Relaxed structures: Fd-3m Si(110) on I-42d ZnGeP2(110)

2 cells of Si(110) on 1 of ZnGeP2(110), with [1-12] along [1-11]; the film is strained by +0.0% and −1.7% in the plane and +0.7% along its normal. The learned potential PET-MAD placed the film on the substrate, for up to three pairs of terminations. DFT then relaxed up to 6 Å on each side of the interface, with the rest of the substrate held and the rest of the film rigid, and the same atoms of each slab alone.

The interface (Ge12H4P24Si48Zn12), relaxed in r2SCAN+rVV10:
100
Lattice="6.5786 0 0 -2.093 6.2368 0 0 0 60.48" pbc="T T F"
P 3.183 2.4 7.34
P -1.108 5.587 7.577
Zn 5.2 3.268 8.044
Ge 3.02 0.316 8.064
Zn 2.287 3.079 9.476
Ge 6.547 0.007 9.567
P 0.045 2.339 9.627
P 2.269 5.442 9.569
P 3.331 2.358 11.51
Ge -1.044 3.129 11.524
P -1.039 5.459 11.501
Zn 1.181 6.234 11.53
Zn 0 0 13.436
P 0.047 2.352 13.42
Ge 2.243 3.118 13.436
P 2.271 5.444 13.452
P 3.317 2.326 15.341
Ge 3.289 0 15.357
Zn -1.046 3.118 15.357
P -1 5.47 15.373
Ge 0 0 17.277
P 0.028 2.326 17.294
Zn 2.243 3.118 17.277
P 2.29 5.47 17.261
Zn 3.289 0 19.198
P 3.336 2.352 19.214
Ge -1.046 3.118 19.198
P -1.018 5.444 19.182
Zn 0 0 21.119
P 0.047 2.352 21.102
Ge 2.243 3.118 21.119
P 2.271 5.444 21.135
Ge 3.289 0 23.039
P 3.317 2.326 23.023
Zn -1.046 3.118 23.039
P -1 5.47 23.055
P 2.285 5.467 24.942
P 0.024 2.322 24.997
Zn 2.241 3.119 24.957
Ge 4.479 6.23 24.951
P -1.016 5.453 26.843
P 3.321 2.338 26.895
Ge 5.508 3.129 26.892
Zn 1.2 6.224 26.884
P 0.085 2.287 28.783
Ge 2.308 3.119 28.841
P 2.282 5.431 28.801
Zn 4.508 6.146 28.807
Si 3.478 2.192 30.731
Si -0.903 3.054 30.708
Si -0.904 5.383 30.697
Si 1.309 6.079 30.729
Si 0.19 2.187 32.621
Si 2.451 5.334 32.643
Si 2.398 2.988 32.657
Si -1.916 6.085 32.667
Si 3.484 2.201 34.585
Si -0.883 2.981 34.567
Si -0.851 5.323 34.597
Si 1.357 6.095 34.579
Si 0.194 2.204 36.516
Si 2.403 2.981 36.516
Si 2.437 5.323 36.516
Si -1.933 6.099 36.516
Si 3.483 2.204 38.451
Si -0.887 2.981 38.45
Si -0.853 5.323 38.451
Si 1.356 6.099 38.45
Si 0.194 2.204 40.385
Si 2.403 2.981 40.385
Si 2.437 5.323 40.385
Si -1.933 6.099 40.385
Si 3.483 2.204 42.32
Si -0.887 2.981 42.319
Si -0.853 5.323 42.32
Si 1.356 6.099 42.319
Si 0.194 2.204 44.254
Si 2.403 2.981 44.254
Si 2.437 5.323 44.254
Si -1.933 6.099 44.254
Si 3.483 2.204 46.189
Si -0.887 2.981 46.188
Si -0.853 5.323 46.189
Si 1.356 6.099 46.188
Si 0.197 2.206 48.115
Si 2.403 2.985 48.115
Si 2.439 5.324 48.115
Si -1.933 6.103 48.115
Si 3.484 2.209 50.043
Si -0.885 2.985 50.041
Si -0.852 5.327 50.043
Si 1.358 6.103 50.041
Si 0.201 2.207 51.962
Si 2.398 2.993 51.962
Si 2.444 5.325 51.962
Si -1.938 6.111 51.962
H 3.123 2.475 53.162
H -0.524 2.73 53.16
H -1.213 5.593 53.162
H 1.719 5.849 53.16

The strained slab of Fd-3m Si(110) alone (H4Si48), relaxed in r2SCAN+rVV10:
52
Lattice="6.5786 0 0 -2.093 6.2368 0 0 0 35.84" pbc="T T F"
Si 3.334 2.308 6.572
Si -1.002 5.426 6.572
Si 3.107 0.105 7.304
Si 5.349 3.224 7.304
Si 2.43 2.951 8.681
Si -1.906 6.069 8.681
Si 0.218 2.176 8.767
Si 2.461 5.295 8.767
Si 3.472 2.202 10.666
Si -0.892 2.975 10.693
Si -0.864 5.32 10.666
Si 1.35 6.093 10.693
Si 0.194 2.192 12.622
Si 2.403 2.968 12.621
Si 2.437 5.31 12.622
Si -1.933 6.086 12.621
Si 3.483 2.192 14.556
Si -0.887 2.968 14.556
Si -0.853 5.31 14.556
Si 1.356 6.086 14.556
Si 0.194 2.192 16.491
Si 2.403 2.968 16.491
Si 2.437 5.31 16.491
Si -1.933 6.086 16.491
Si 3.483 2.192 18.425
Si -0.887 2.968 18.425
Si -0.853 5.31 18.425
Si 1.356 6.086 18.425
Si 0.194 2.192 20.36
Si 2.403 2.968 20.359
Si 2.437 5.31 20.36
Si -1.933 6.086 20.359
Si 3.483 2.192 22.294
Si -0.887 2.968 22.294
Si -0.853 5.31 22.294
Si 1.356 6.086 22.294
Si 0.197 2.193 24.221
Si 2.403 2.972 24.221
Si 2.439 5.311 24.221
Si -1.933 6.091 24.221
Si 3.484 2.197 26.149
Si -0.885 2.973 26.147
Si -0.852 5.315 26.149
Si 1.358 6.091 26.147
Si 0.201 2.195 28.068
Si 2.398 2.98 28.068
Si 2.444 5.313 28.068
Si -1.937 6.099 28.068
H 3.123 2.463 29.267
H -0.524 2.718 29.265
H -1.213 5.581 29.267
H 1.719 5.836 29.265
